Relaxed structures: Pm-3m RuAl(110) on Fm-3m KI(100)

6 cells of RuAl(110) on 3 of KI(100), with [1-11] along [011]; the film is strained by +1.9% and −3.9% in the plane and +0.8% along its normal. The learned potential PET-MAD placed the film on the substrate, for up to three pairs of terminations. DFT then relaxed up to 6 Å on each side of the interface, with the rest of the substrate held and the rest of the film rigid, and the same atoms of each slab alone.

The interface (36 Al, 18 I, 18 K and 36 Ru atoms), relaxed in r2SCAN+rVV10:
108
Lattice="4.9589 0 0 0 14.8766 0 0 0 44.8" pbc="T T F"
I 0.001 0.001 6.893
K 2.482 2.482 6.928
I 0.001 4.96 6.893
K 2.482 7.44 6.928
I 0.001 9.918 6.893
K 2.482 12.399 6.928
K 0.012 0.009 10.399
I 2.476 2.48 10.415
K 0.012 4.968 10.399
I 2.476 7.439 10.415
K 0.012 9.927 10.399
I 2.476 12.398 10.415
I 0 0 13.913
K 2.479 2.479 13.913
I 0 4.959 13.913
K 2.479 7.438 13.913
I 0 9.918 13.913
K 2.479 12.397 13.913
K 0 0 17.419
I 2.479 2.479 17.419
K 0 4.959 17.419
I 2.479 7.438 17.419
K 0 9.918 17.419
I 2.479 12.397 17.419
I 4.918 0.027 20.805
K 2.449 2.487 20.908
I 4.931 4.998 20.928
I 4.908 9.93 20.926
K 2.428 12.443 20.907
K 2.439 7.465 20.986
K 4.874 0.049 24.21
I 2.529 2.338 24.408
K 4.944 4.853 24.389
K 4.797 10.121 24.381
I 2.258 12.638 24.396
I 2.372 7.501 24.769
Ru 3.237 1.376 27.255
Ru 1.574 6.308 27.285
Ru 3.137 8.715 27.285
Ru 1.475 13.649 27.263
Al 0.746 1.274 27.447
Al 2.295 3.847 27.444
Al 2.414 11.175 27.443
Al 3.966 13.752 27.447
Ru 4.779 3.781 27.459
Al 4.068 6.254 27.501
Al 0.643 8.766 27.503
Ru 4.89 11.24 27.456
Al 2.356 0.075 29.401
Al 2.354 7.512 29.45
Ru 4.835 0.074 29.493
Al 3.984 2.517 29.498
Ru 1.511 2.556 29.496
Ru 3.19 5.027 29.529
Al 0.72 5.059 29.488
Ru 4.833 7.512 29.537
Ru 1.518 9.998 29.528
Al 3.988 9.965 29.487
Al 0.724 12.506 29.497
Ru 3.197 12.469 29.495
Al 0.689 1.313 31.603
Ru 3.166 1.301 31.592
Al 2.354 3.786 31.612
Ru 4.836 3.79 31.597
Ru 1.535 6.278 31.604
Al 4.012 6.268 31.622
Ru 3.172 8.748 31.604
Al 0.696 8.757 31.621
Al 2.353 11.239 31.612
Ru 4.831 11.235 31.597
Ru 1.542 13.724 31.592
Al 4.019 13.712 31.603
Al 2.353 0.074 33.716
Ru 4.833 0.074 33.729
Ru 1.527 2.554 33.729
Al 4.005 2.554 33.716
Al 0.7 5.033 33.716
Ru 3.18 5.033 33.729
Al 2.353 7.513 33.716
Ru 4.833 7.513 33.729
Ru 1.527 9.992 33.729
Al 4.005 9.992 33.716
Al 0.7 12.472 33.716
Ru 3.18 12.471 33.729
Al 0.701 1.314 35.844
Ru 3.18 1.314 35.816
Al 2.354 3.793 35.844
Ru 4.833 3.794 35.816
Ru 1.527 6.273 35.816
Al 4.007 6.273 35.844
Al 0.701 8.752 35.844
Ru 3.18 8.752 35.816
Al 2.354 11.232 35.844
Ru 4.833 11.232 35.816
Ru 1.527 13.711 35.816
Al 4.007 13.711 35.844
Al 2.355 0.077 37.9
Ru 4.836 0.078 37.937
Ru 1.53 2.557 37.937
Al 4.008 2.556 37.9
Al 0.702 5.036 37.9
Ru 3.183 5.037 37.937
Al 2.355 7.515 37.9
Ru 4.836 7.516 37.937
Ru 1.53 9.995 37.937
Al 4.008 9.995 37.9
Al 0.702 12.474 37.9
Ru 3.183 12.475 37.937

The strained slab of Pm-3m RuAl(110) alone (36 Al and 36 Ru atoms), relaxed in r2SCAN+rVV10:
72
Lattice="4.9589 0 0 0 14.8766 0 0 0 24" pbc="T T F"
Al 0.694 1.316 6.744
Ru 3.173 1.319 6.731
Al 2.345 3.799 6.744
Ru 4.825 3.796 6.731
Ru 1.52 6.278 6.73
Al 4 6.275 6.744
Al 0.693 8.757 6.744
Ru 3.172 8.755 6.731
Al 2.347 11.234 6.743
Ru 4.826 11.237 6.731
Ru 1.52 13.714 6.731
Al 3.999 13.716 6.744
Al 2.346 0.078 8.828
Ru 4.826 0.078 8.846
Ru 1.52 2.557 8.845
Al 3.999 2.557 8.829
Al 0.693 5.037 8.828
Ru 3.173 5.037 8.846
Al 2.346 7.516 8.828
Ru 4.826 7.516 8.845
Ru 1.52 9.996 8.845
Al 3.999 9.995 8.828
Al 0.693 12.475 8.829
Ru 3.173 12.475 8.845
Al 0.693 1.318 10.943
Ru 3.172 1.317 10.938
Al 2.346 3.797 10.943
Ru 4.825 3.797 10.938
Ru 1.519 6.276 10.938
Al 3.999 6.277 10.943
Al 0.693 8.756 10.943
Ru 3.172 8.756 10.938
Al 2.346 11.235 10.943
Ru 4.825 11.235 10.938
Ru 1.519 13.715 10.938
Al 3.999 13.714 10.943
Al 2.344 0.078 13.05
Al 3.997 2.557 13.05
Al 0.692 5.036 13.05
Al 2.344 7.516 13.05
Al 3.997 9.995 13.05
Al 0.692 12.475 13.05
Ru 4.825 0.077 13.063
Ru 1.519 2.557 13.063
Ru 3.172 5.036 13.063
Ru 4.825 7.516 13.063
Ru 1.519 9.995 13.063
Ru 3.172 12.474 13.063
Al 0.693 1.317 15.178
Ru 3.172 1.317 15.15
Al 2.346 3.796 15.178
Ru 4.825 3.797 15.15
Ru 1.519 6.276 15.15
Al 3.999 6.276 15.178
Al 0.693 8.755 15.178
Ru 3.172 8.756 15.15
Al 2.346 11.235 15.178
Ru 4.825 11.235 15.15
Ru 1.519 13.714 15.15
Al 3.999 13.714 15.178
Al 2.347 0.08 17.234
Al 4 2.559 17.234
Al 0.694 5.039 17.234
Al 2.347 7.518 17.234
Al 4 9.998 17.234
Al 0.694 12.477 17.234
Ru 4.828 0.081 17.271
Ru 1.522 2.56 17.271
Ru 3.175 5.04 17.271
Ru 4.828 7.519 17.271
Ru 1.522 9.998 17.271
Ru 3.175 12.478 17.271
